Relaxed structures from a DFT study of these cases:
- Si on Zn's site with added H near the interface of amorphous HfO2 on amorphous InGaZn4O7
- Si on Zn's site near the interface of amorphous HfO2 on amorphous InGaZn4O7

They can include metastable forms and reference structures, such as a clean host or a free molecule. Learned potentials proposed many of the starting structures, and made any amorphous part.

A periodic cell (Ga11Hf40In11O157SiZn43, charge +1, net moment 1 μB), relaxed in r2SCAN:
263
Lattice="11 0 0 0 11 0 0 0 26.5684" pbc="T T T"
O 4.384 8.599 0.111
O 10.941 7.108 0.55
O 2.945 6.458 0.641
In 1.498 2.513 0.838
O 6.756 8.962 0.926
O 9.709 9.488 0.884
Zn 7.327 7.106 1.121
Zn 0.136 10.792 1.051
O 6.168 5.541 1.311
Zn 5.898 1.79 1.444
Zn 2.859 8.361 1.435
O 1.868 9.969 1.391
O 1.289 4.471 1.461
O 5.172 10.975 1.515
In 7.98 10.504 1.593
O 10.869 1.575 2.01
Zn 4.42 6.008 1.963
Zn 3.321 0.05 2.13
Zn 10.16 7.92 2.18
O 7.807 1.446 2.288
O 2.635 1.851 2.467
Zn 5.524 9.147 2.528
O 5.415 3.228 2.609
Ga 9.306 2.369 2.748
O 8.909 4.135 2.657
Zn 6.933 4.364 2.689
O 8.415 7.255 2.787
O 4.222 7.798 2.856
Zn 1.466 5.172 3.208
O 3.449 5.412 3.596
O 0.111 6.51 3.641
O 7.038 9.963 3.586
Zn 0.987 1.837 3.709
In 3.733 3.21 3.742
O 10.256 9.179 3.903
O 3.992 10.568 3.987
In 9.053 5.704 4.118
Zn 5.779 0.241 4.398
O 1.711 3.523 4.428
Zn 8.194 8.672 4.431
O 9.96 1.889 4.493
O 7.103 4.877 4.615
Ga 3.612 7.04 4.59
O 2.189 8.358 4.562
Zn 10.128 10.956 4.672
Ga 0.405 7.961 4.754
O 1.284 0.308 5.098
O 5.009 2.058 5.058
Ga 2.743 10.032 5.159
Zn 6.36 3.362 5.458
O 8.273 7.197 5.674
O 5.047 7.389 5.694
Zn 1.059 4.68 5.9
O 10.062 4.965 5.876
Zn 9.568 3.064 6.085
Zn 6.53 6.154 6.06
O 8.891 10.428 6.075
O 2.391 6.088 6.23
O 5.999 10.843 6.405
O 0.098 7.946 6.567
Ga 1.194 1.346 6.652
O 7.774 2.426 6.728
Zn 4.669 1.307 6.795
Zn 5.354 8.976 6.754
Ga 7.683 0.513 6.928
O 0.457 2.988 6.932
O 5.401 4.529 6.889
O 3.292 9.506 6.884
In 9.483 6.564 7.317
Zn 10.176 9.582 7.279
Zn 3.74 5.312 7.432
O 2.849 1.146 7.471
Zn 2.002 7.65 7.516
O 0.147 0.269 7.74
O 7.701 5.508 8.023
In 6.657 3.634 8.386
O 6.332 8.326 8.372
O 5.255 2.034 8.528
Ga 2.674 10.446 8.482
O 7.726 0.275 8.749
Zn 0.654 3.915 8.693
O 9.371 8.418 8.693
O 10.809 5.683 8.774
O 3.508 6.87 8.784
O 2.613 4.137 8.882
O 1.509 9.04 8.866
Zn 3.336 2.357 9.211
Ga 0.268 0.954 9.452
Zn 4.598 8.332 9.47
Zn 5.778 0.524 9.592
In 6.746 6.453 9.613
O 4.221 10.249 9.606
O 10.71 2.629 9.825
In 7.667 9.338 9.787
O 2.048 0.715 9.918
O 5.344 4.935 10.119
In 10.864 8.957 10.143
Zn 8.271 1.368 10.425
O 7.388 3.139 10.419
In 3.298 5.503 10.396
O 10.166 10.908 10.437
Ga 10.339 5.919 10.494
O 8.5 6.14 10.887
O 6.008 7.968 10.895
O 4.042 2.144 11.067
O 0.73 7.203 11.078
O 6.941 10.983 11.103
Zn 5.577 3.358 11.352
O 8.983 8.844 11.456
In 3.379 10.997 11.532
Zn 8.451 4.278 11.624
O 10.507 4.581 11.739
O 3.419 7.373 11.747
Zn 10.749 2.608 11.779
O 1.728 9.512 11.933
Si 1.894 7.906 12.066
O 2.397 4.729 12.181
Zn 9.396 10.617 12.237
O 9.078 1.606 12.311
Zn 2.716 2.686 12.411
Zn 8.272 7.394 12.53
Ga 5.106 8.023 12.59
O 4.774 9.834 12.62
O 0.995 1.838 13.018
Zn 6.457 10.805 12.966
Zn 0.632 5.398 13.13
O 5.167 3.982 13.198
O 6.503 7.029 13.388
O 3.659 0.955 13.476
O 8.215 4.116 13.547
O 1.477 7.308 13.536
O 6.557 1.614 13.835
Zn 3.55 4.973 13.796
O 9.592 6.672 13.823
Ga 8.286 2.284 13.891
Zn 6.509 5.094 13.938
O 10.234 10.005 13.865
Zn 0.987 10.982 13.869
Zn 10.695 8.157 14.345
O 7.236 9.572 14.282
O 2.929 3.176 14.423
O 4.495 8.186 14.609
Zn 4.059 10.285 14.586
Hf 4.807 2.221 14.701
O 10.96 4.333 14.655
O 2.145 9.77 14.92
Hf 1.115 2.737 15.052
O 9.351 1.533 15.199
Hf 9.261 5.287 15.326
O 3.019 5.784 15.447
Hf 2.576 7.759 15.438
Hf 8.791 10.292 15.424
Hf 6.535 7.855 15.513
O 7.256 5.902 15.587
O 0.973 0.92 15.714
O 4.766 0.669 16.02
O 5.052 3.776 16.037
O 0.633 7.69 16.027
O 8.497 8.317 16.12
O 8.195 3.751 16.191
O 7.58 0.422 16.573
O 10.381 9.881 16.579
O 1.823 3.365 16.839
O 5.343 6.566 16.975
O 5.868 9.096 16.984
Hf 1.384 10.33 16.961
O 9.764 5.984 17.119
O 2.927 8.786 17.147
Hf 8.756 2.078 17.223
Hf 3.369 4.687 17.182
Hf 6.596 4.7 17.361
Hf 10.206 7.953 17.504
Hf 5.849 0.071 17.679
O 10.222 3.478 18.066
O 2.01 0.746 18.156
Hf 4.492 7.914 18.195
O 10.174 0.959 18.266
O 7.235 2.846 18.3
O 2.98 6.287 18.361
Hf 0.894 2.322 18.545
O 4.886 4.288 18.506
O 0.523 9.27 18.614
O 7.652 5.796 18.716
O 8.828 8.646 18.915
O 7.455 0.268 19.035
O 4.709 9.891 18.957
O 5.091 1.504 19.206
O 2.299 3.842 19.217
Hf 9.542 5.115 19.184
O 0.196 6.722 19.21
Hf 9.306 10.613 19.599
O 5.627 7.427 19.83
Hf 4.175 3.252 20.103
Hf 1.776 5.671 20.135
Hf 7.18 2.005 20.32
Hf 7.662 7.709 20.298
O 8.623 3.638 20.372
O 0.595 2.018 20.52
Hf 1.107 8.848 20.451
O 2.397 10.364 20.627
Hf 4.359 10.995 20.564
O 2.694 7.56 20.697
O 8.955 1.142 20.839
O 10.91 4.669 20.756
O 8.941 6.394 20.937
O 10.845 10.366 21.038
O 5.883 3.433 21.111
O 3.336 1.702 21.183
O 3.53 4.971 21.226
O 8.324 9.521 21.272
O 6.147 0.541 21.448
Hf 9.971 2.762 21.592
Hf 4.685 7.365 21.689
Hf 1.575 0.793 21.883
O 4.715 9.442 21.869
O 10.947 7.951 22.034
O 6.705 7.978 22.161
O 1.376 5.886 22.332
Hf 10.166 5.91 22.505
O 5.737 5.879 22.64
O 7.849 2.55 22.665
Hf 6.592 10.034 22.714
O 1.669 3.136 22.896
Hf 9.917 9.864 22.88
O 10.808 1.143 22.965
Hf 6.516 4.065 22.991
O 1.517 9.706 23.006
O 10.273 3.95 23.226
Hf 2.878 4.581 23.154
O 3.577 7.329 23.376
O 8.254 5.483 23.458
Hf 1.54 7.675 23.453
O 8.287 10.885 23.543
O 4.593 3.461 23.622
O 2.402 0.931 23.789
O 8.854 8.25 23.767
Hf 7.099 7.083 24.108
O 5.719 0.597 24.234
Hf 0.482 2.459 24.519
O 10.945 6.724 24.472
O 6.074 8.902 24.498
Hf 7.739 1.486 24.659
O 2.43 5.673 24.823
O 10.738 9.712 24.791
Hf 4.064 1.859 24.866
Zn 9.104 4.142 24.925
O 7.155 3.559 24.979
Hf 1.827 10.412 25.034
O 9.517 2.092 25.137
O 5.593 6.102 25.248
O 2.116 8.391 25.277
O 2.373 2.933 25.531
Hf 3.899 7.138 25.468
O 10.956 4.113 25.741
Hf 9.841 8.102 25.659
O 3.657 0.02 25.789
O 8.172 7.017 25.916
O 0.813 0.897 26.046
Hf 5.554 10.17 26.077
O 7.29 0.364 26.308
Zn 5.893 4.389 26.281
O 5.079 2.6 26.4
Hf 1.081 5.641 26.401

A periodic cell (Ga11Hf40In11O157SiZn43, charge +2), relaxed in r2SCAN:
263
Lattice="11 0 0 0 11 0 0 0 26.5684" pbc="T T T"
O 4.385 8.602 0.124
O 2.944 6.466 0.646
O 10.946 7.11 0.558
In 1.507 2.51 0.835
O 6.765 8.963 0.924
O 9.714 9.491 0.893
Zn 0.15 10.788 1.048
Zn 7.327 7.104 1.118
O 6.168 5.538 1.323
Zn 5.903 1.79 1.438
Zn 2.848 8.363 1.423
O 1.303 4.468 1.465
O 1.854 9.961 1.485
O 5.173 10.975 1.529
In 7.984 10.51 1.585
O 10.877 1.575 2.017
Zn 4.416 6.014 1.955
Zn 3.326 0.048 2.147
Zn 10.163 7.925 2.179
O 7.813 1.442 2.302
O 2.641 1.855 2.472
Zn 5.531 9.151 2.512
O 5.434 3.212 2.636
Ga 9.314 2.364 2.748
O 8.915 4.13 2.669
Zn 6.942 4.363 2.688
O 8.421 7.249 2.794
O 4.232 7.803 2.858
Zn 1.474 5.168 3.21
O 3.454 5.42 3.61
O 7.043 9.959 3.591
Zn 0.995 1.832 3.707
In 3.737 3.21 3.739
O 0.116 6.498 3.66
O 10.254 9.171 3.92
O 3.996 10.569 4.009
In 9.06 5.698 4.12
Zn 5.784 0.235 4.398
O 1.719 3.517 4.441
Zn 8.191 8.652 4.412
O 9.964 1.884 4.5
O 7.109 4.871 4.625
Ga 3.636 7.063 4.566
O 2.195 8.349 4.596
Zn 10.121 10.951 4.671
Ga 0.407 7.953 4.763
O 1.286 0.307 5.109
O 5.005 2.054 5.07
Ga 2.743 10.032 5.169
Zn 6.352 3.358 5.447
O 8.267 7.194 5.682
O 5.036 7.383 5.72
Zn 1.048 4.67 5.906
O 10.051 4.956 5.887
Zn 9.561 3.056 6.082
Zn 6.527 6.151 6.052
O 8.902 10.45 6.098
O 2.36 6.068 6.276
O 6.004 10.842 6.414
O 0.084 7.941 6.574
Ga 1.192 1.342 6.658
O 7.767 2.431 6.742
Zn 4.663 1.294 6.798
Zn 5.355 8.98 6.763
Ga 7.681 0.519 6.942
O 0.447 2.978 6.942
O 5.398 4.528 6.892
O 3.3 9.52 6.896
In 9.477 6.561 7.319
Zn 10.174 9.577 7.287
Zn 3.742 5.315 7.43
O 2.846 1.155 7.485
Zn 1.988 7.629 7.527
O 0.168 0.251 7.754
O 7.693 5.507 8.038
In 6.641 3.638 8.39
O 6.338 8.331 8.385
O 5.258 2.028 8.527
Ga 2.664 10.441 8.486
Zn 0.653 3.91 8.697
O 9.373 8.411 8.705
O 7.724 0.276 8.761
O 10.793 5.67 8.773
O 3.524 6.863 8.796
O 2.609 4.131 8.898
O 1.51 9.023 8.867
Zn 3.334 2.35 9.212
Ga 0.265 0.948 9.461
Zn 4.595 8.334 9.486
Zn 5.768 0.525 9.604
In 6.744 6.458 9.619
O 4.215 10.248 9.608
O 10.712 2.623 9.829
In 7.674 9.341 9.795
O 2.042 0.7 9.928
O 5.35 4.926 10.106
In 10.873 8.955 10.155
Zn 8.26 1.362 10.437
O 7.384 3.136 10.409
In 3.305 5.495 10.401
O 10.159 10.898 10.436
Ga 10.329 5.911 10.494
O 8.494 6.136 10.885
O 6.007 7.958 10.9
O 4.045 2.135 11.059
O 0.719 7.184 11.068
O 6.93 10.973 11.105
Zn 5.577 3.351 11.354
O 8.981 8.836 11.457
In 3.363 10.984 11.537
Zn 8.443 4.274 11.626
O 10.5 4.574 11.734
O 3.417 7.357 11.739
Zn 10.746 2.605 11.787
O 1.713 9.487 11.898
Si 1.889 7.884 12.057
O 2.396 4.718 12.165
Zn 9.396 10.614 12.243
O 9.07 1.603 12.304
Zn 2.72 2.674 12.413
Zn 8.268 7.393 12.542
Ga 5.102 8.015 12.605
O 4.766 9.824 12.607
O 0.994 1.831 13.013
Zn 6.444 10.8 12.973
Zn 0.609 5.404 13.134
O 5.157 3.988 13.181
O 6.501 7.017 13.387
O 3.653 0.947 13.463
O 8.202 4.108 13.536
O 1.474 7.292 13.526
O 6.548 1.616 13.819
Zn 3.539 4.968 13.79
O 9.603 6.66 13.809
Ga 8.281 2.278 13.895
O 10.231 9.996 13.862
Zn 0.969 10.989 13.892
Zn 6.498 5.08 13.954
O 7.24 9.566 14.27
O 2.927 3.169 14.414
Zn 10.691 8.152 14.354
O 10.951 4.324 14.646
O 4.492 8.181 14.595
Zn 4.047 10.281 14.587
Hf 4.803 2.218 14.702
O 2.135 9.761 14.909
Hf 1.115 2.738 15.058
O 9.351 1.519 15.19
Hf 9.259 5.283 15.331
O 3.018 5.78 15.437
Hf 2.57 7.755 15.44
Hf 8.789 10.281 15.429
Hf 6.532 7.848 15.518
O 7.256 5.896 15.586
O 0.975 0.92 15.718
O 4.759 0.664 16.011
O 5.057 3.777 16.02
O 0.632 7.669 16.023
O 8.496 8.307 16.114
O 8.197 3.739 16.177
O 7.576 0.418 16.566
O 10.388 9.868 16.574
O 1.823 3.369 16.835
O 5.339 6.569 16.966
O 5.866 9.098 16.979
Hf 1.387 10.33 16.971
O 9.759 5.978 17.118
O 2.93 8.792 17.138
Hf 8.757 2.071 17.221
Hf 3.367 4.695 17.183
Hf 6.598 4.694 17.361
Hf 10.212 7.944 17.513
Hf 5.846 0.072 17.679
O 10.218 3.474 18.064
O 2.01 0.751 18.159
Hf 4.492 7.916 18.195
O 10.175 0.951 18.262
O 7.237 2.846 18.294
O 2.978 6.296 18.355
Hf 0.892 2.326 18.548
O 4.884 4.285 18.495
O 0.535 9.259 18.616
O 7.649 5.79 18.71
O 8.83 8.646 18.913
O 7.453 0.27 19.029
O 4.707 9.894 18.955
O 5.094 1.507 19.204
O 2.295 3.85 19.213
Hf 9.536 5.111 19.187
O 0.188 6.709 19.203
Hf 9.301 10.613 19.601
O 5.625 7.427 19.83
Hf 4.173 3.258 20.102
Hf 1.769 5.673 20.139
Hf 7.176 2.005 20.317
Hf 7.66 7.713 20.301
O 8.618 3.637 20.373
O 0.586 2.024 20.519
Hf 1.111 8.859 20.463
Hf 4.359 0 20.563
O 2.396 10.374 20.628
O 2.69 7.559 20.7
O 8.949 1.142 20.84
O 10.902 4.671 20.764
O 8.935 6.393 20.936
O 10.838 10.369 21.037
O 5.882 3.436 21.109
O 3.333 1.711 21.172
O 3.525 4.968 21.229
O 8.318 9.522 21.272
O 6.145 0.545 21.451
Hf 9.962 2.762 21.598
Hf 4.683 7.366 21.691
Hf 1.574 0.807 21.88
O 4.714 9.443 21.865
O 10.945 7.947 22.037
O 6.703 7.977 22.165
O 1.373 5.883 22.338
Hf 10.161 5.91 22.505
O 7.849 2.551 22.671
O 5.731 5.881 22.651
Hf 6.586 10.034 22.715
O 1.662 3.128 22.894
Hf 9.915 9.865 22.881
O 10.809 1.141 22.973
Hf 6.511 4.066 22.991
O 1.509 9.703 22.995
O 10.27 3.949 23.235
Hf 2.872 4.574 23.157
O 3.576 7.34 23.379
O 8.25 5.483 23.459
Hf 1.537 7.671 23.456
O 8.283 10.882 23.548
O 4.589 3.459 23.625
O 2.43 0.924 23.772
O 8.852 8.249 23.771
Hf 7.097 7.083 24.111
O 5.713 0.596 24.244
Hf 0.47 2.469 24.523
O 10.946 6.723 24.482
O 6.064 8.901 24.503
Hf 7.739 1.489 24.657
O 2.432 5.68 24.826
O 10.739 9.713 24.791
Hf 4.064 1.859 24.87
Zn 9.095 4.148 24.931
O 7.147 3.558 24.981
Hf 1.825 10.418 25.006
O 9.512 2.093 25.148
O 5.593 6.108 25.261
O 2.118 8.404 25.279
O 2.364 2.936 25.522
Hf 3.901 7.148 25.466
Hf 9.843 8.101 25.659
O 3.646 0.021 25.804
O 10.948 4.117 25.752
O 8.177 7.012 25.92
O 0.821 0.893 26.048
Hf 5.548 10.174 26.076
O 7.276 0.379 26.317
Zn 5.886 4.393 26.279
O 5.064 2.61 26.415
Hf 1.081 5.641 26.402

A periodic cell (Ga11Hf40In11O157SiZn43, charge +2), relaxed in HSE06:
263
Lattice="11 0 0 0 11 0 0 0 26.5684" pbc="T T T"
O 4.401 8.614 0.068
O 2.951 6.481 0.607
O 10.954 7.124 0.551
In 1.521 2.533 0.822
O 6.778 8.976 0.898
O 9.72 9.506 0.902
Zn 0.156 10.813 1.031
Zn 7.331 7.109 1.1
O 6.162 5.546 1.313
Zn 2.85 8.395 1.334
Zn 5.9 1.804 1.423
O 1.327 4.489 1.44
O 1.861 9.986 1.461
O 5.171 10.987 1.497
In 7.986 10.522 1.554
Zn 4.401 6.026 1.922
O 10.891 1.607 1.997
Zn 3.326 0.075 2.14
Zn 10.172 7.929 2.184
O 7.83 1.445 2.264
O 2.642 1.882 2.458
Zn 5.546 9.195 2.473
O 5.421 3.213 2.637
Ga 9.319 2.37 2.726
O 8.903 4.13 2.675
Zn 6.925 4.371 2.685
O 8.43 7.237 2.787
O 4.239 7.846 2.785
Zn 1.482 5.183 3.195
O 3.459 5.468 3.613
O 7.056 9.967 3.574
Zn 0.996 1.85 3.701
In 3.734 3.225 3.735
O 0.115 6.495 3.675
O 10.27 9.16 3.939
O 3.992 10.566 3.993
In 9.049 5.69 4.117
Zn 5.775 0.223 4.412
O 1.728 3.538 4.42
Zn 8.196 8.63 4.375
O 9.964 1.881 4.472
Ga 3.695 7.151 4.467
O 7.091 4.868 4.615
O 2.209 8.343 4.644
Zn 10.122 10.949 4.675
Ga 0.416 7.936 4.784
O 1.3 0.326 5.114
O 4.975 2.08 5.082
Ga 2.75 10.048 5.176
Zn 6.335 3.369 5.478
O 8.245 7.184 5.679
O 5.034 7.426 5.679
Zn 1.006 4.631 5.909
O 10.01 4.941 5.878
Zn 6.494 6.164 6.006
Zn 9.546 3.035 6.067
O 8.923 10.492 6.121
O 2.258 5.989 6.42
O 6.021 10.861 6.406
O 0.037 7.917 6.577
Ga 1.193 1.331 6.679
Zn 4.648 1.284 6.803
O 7.757 2.437 6.753
Zn 5.347 8.995 6.789
O 0.418 2.951 6.947
O 5.414 4.567 6.92
O 3.364 9.629 6.888
Ga 7.681 0.532 6.956
In 9.449 6.537 7.313
Zn 10.158 9.565 7.293
O 2.836 1.186 7.518
Zn 3.722 5.29 7.461
Zn 1.869 7.488 7.637
O 0.21 0.212 7.776
O 7.717 5.487 8.102
In 6.642 3.644 8.405
O 6.332 8.326 8.408
O 5.276 2.031 8.526
Ga 2.663 10.425 8.488
Zn 0.655 3.904 8.703
O 9.37 8.403 8.719
O 7.722 0.261 8.768
O 10.794 5.679 8.772
O 3.524 6.84 8.847
O 1.515 8.99 8.859
O 2.606 4.113 8.952
Zn 3.344 2.334 9.224
Ga 0.283 0.925 9.475
Zn 4.59 8.321 9.513
Zn 5.764 0.508 9.595
In 6.741 6.45 9.639
O 4.214 10.237 9.617
O 10.741 2.598 9.835
In 7.678 9.332 9.799
O 2.05 0.658 9.945
O 5.358 4.919 10.127
In 10.876 8.944 10.149
Zn 8.245 1.354 10.45
O 7.382 3.128 10.415
In 3.32 5.472 10.429
O 10.181 10.874 10.446
Ga 10.319 5.912 10.488
O 8.493 6.131 10.895
O 6.006 7.935 10.915
O 4.05 2.112 11.066
O 0.709 7.186 11.075
O 6.933 10.955 11.103
Zn 5.574 3.335 11.365
O 8.977 8.828 11.449
In 3.368 10.969 11.543
Zn 8.45 4.269 11.623
O 10.5 4.568 11.715
Zn 10.749 2.595 11.79
O 3.414 7.341 11.762
O 1.728 9.472 11.896
Si 1.889 7.876 12.06
O 2.401 4.71 12.178
Zn 9.402 10.594 12.242
O 9.073 1.592 12.306
Zn 2.733 2.663 12.428
Zn 8.27 7.387 12.544
Ga 5.099 8.013 12.615
O 4.764 9.818 12.611
O 0.999 1.834 13.027
Zn 6.435 10.801 12.974
Zn 0.592 5.4 13.129
O 5.16 3.988 13.194
O 6.5 7.026 13.402
O 3.673 0.948 13.461
O 8.203 4.099 13.536
O 1.468 7.292 13.527
O 6.55 1.616 13.817
Zn 3.533 4.959 13.805
O 9.606 6.651 13.813
Ga 8.279 2.271 13.889
O 10.221 9.994 13.876
Zn 0.95 10.994 13.916
Zn 6.507 5.083 13.957
O 7.245 9.58 14.283
O 2.936 3.159 14.431
Zn 10.685 8.147 14.364
O 10.951 4.315 14.647
O 4.492 8.184 14.599
Zn 4.043 10.289 14.597
Hf 4.811 2.224 14.707
O 2.134 9.77 14.918
Hf 1.119 2.738 15.062
O 9.332 1.52 15.195
Hf 9.257 5.276 15.331
O 3.014 5.786 15.449
Hf 2.572 7.759 15.429
Hf 8.79 10.285 15.449
Hf 6.542 7.856 15.52
O 7.263 5.902 15.589
O 0.961 0.927 15.731
O 4.768 0.672 16.013
O 5.059 3.785 16.028
O 0.639 7.689 16.028
O 8.505 8.311 16.112
O 8.187 3.747 16.182
O 7.58 0.423 16.584
O 10.388 9.871 16.599
O 1.823 3.369 16.836
O 5.353 6.579 16.967
O 5.873 9.104 16.983
Hf 1.387 10.323 16.973
O 9.762 5.981 17.108
O 2.942 8.789 17.125
Hf 8.754 2.083 17.224
Hf 3.365 4.697 17.188
Hf 6.597 4.707 17.362
Hf 10.225 7.939 17.52
Hf 5.848 0.078 17.682
O 10.221 3.476 18.05
O 1.998 0.747 18.159
Hf 4.502 7.928 18.184
O 10.162 0.963 18.272
O 7.239 2.858 18.296
O 2.987 6.3 18.362
Hf 0.888 2.325 18.541
O 4.886 4.295 18.492
O 0.572 9.232 18.616
O 7.659 5.809 18.711
O 8.845 8.653 18.916
O 7.443 0.279 19.04
O 4.704 9.904 18.952
O 5.095 1.514 19.203
O 2.302 3.857 19.195
Hf 9.542 5.112 19.179
O 0.181 6.683 19.181
Hf 9.287 10.624 19.607
O 5.63 7.441 19.824
Hf 4.175 3.267 20.094
Hf 1.774 5.682 20.125
Hf 7.176 2.018 20.317
Hf 7.669 7.705 20.282
O 8.626 3.64 20.366
O 0.584 2.037 20.513
Hf 1.127 8.888 20.475
Hf 4.368 0.015 20.562
O 2.685 7.562 20.707
O 2.408 10.394 20.652
O 8.945 1.152 20.843
O 10.904 4.676 20.758
O 8.946 6.395 20.923
O 10.835 10.378 21.028
O 5.883 3.448 21.101
O 3.34 1.724 21.161
O 3.507 4.952 21.226
O 8.319 9.528 21.265
O 6.145 0.558 21.451
Hf 9.96 2.767 21.592
Hf 4.695 7.388 21.684
Hf 1.579 0.84 21.879
O 4.741 9.452 21.851
O 10.954 7.947 22.027
O 6.72 7.975 22.146
O 1.372 5.882 22.331
Hf 10.169 5.912 22.484
O 5.727 5.897 22.643
O 7.843 2.566 22.66
Hf 6.618 10.032 22.685
O 1.652 3.107 22.884
Hf 9.936 9.874 22.883
O 10.816 1.147 22.973
Hf 6.506 4.083 22.978
O 1.475 9.707 22.989
Hf 2.854 4.56 23.143
O 10.27 3.958 23.224
O 8.254 5.498 23.441
O 3.579 7.37 23.363
Hf 1.539 7.67 23.446
O 8.296 10.894 23.533
O 4.582 3.474 23.614
O 2.459 0.913 23.752
O 8.866 8.27 23.771
Hf 7.116 7.099 24.1
O 5.722 0.622 24.243
Hf 0.455 2.482 24.524
O 10.953 6.737 24.477
O 6.094 8.923 24.471
Hf 7.738 1.5 24.633
O 2.433 5.698 24.796
O 10.743 9.729 24.801
Hf 4.068 1.867 24.86
Zn 9.091 4.162 24.914
O 7.144 3.569 24.958
Hf 1.831 10.43 24.99
O 9.505 2.118 25.143
O 5.608 6.129 25.244
O 2.122 8.416 25.261
Hf 3.911 7.154 25.429
O 2.361 2.948 25.503
O 10.95 4.136 25.741
Hf 9.853 8.114 25.656
O 3.654 0.034 25.784
O 8.192 7.019 25.907
O 0.832 0.915 26.03
Hf 5.562 10.192 26.046
O 7.287 0.386 26.293
Zn 5.889 4.406 26.258
O 5.06 2.628 26.402
Hf 1.084 5.658 26.378
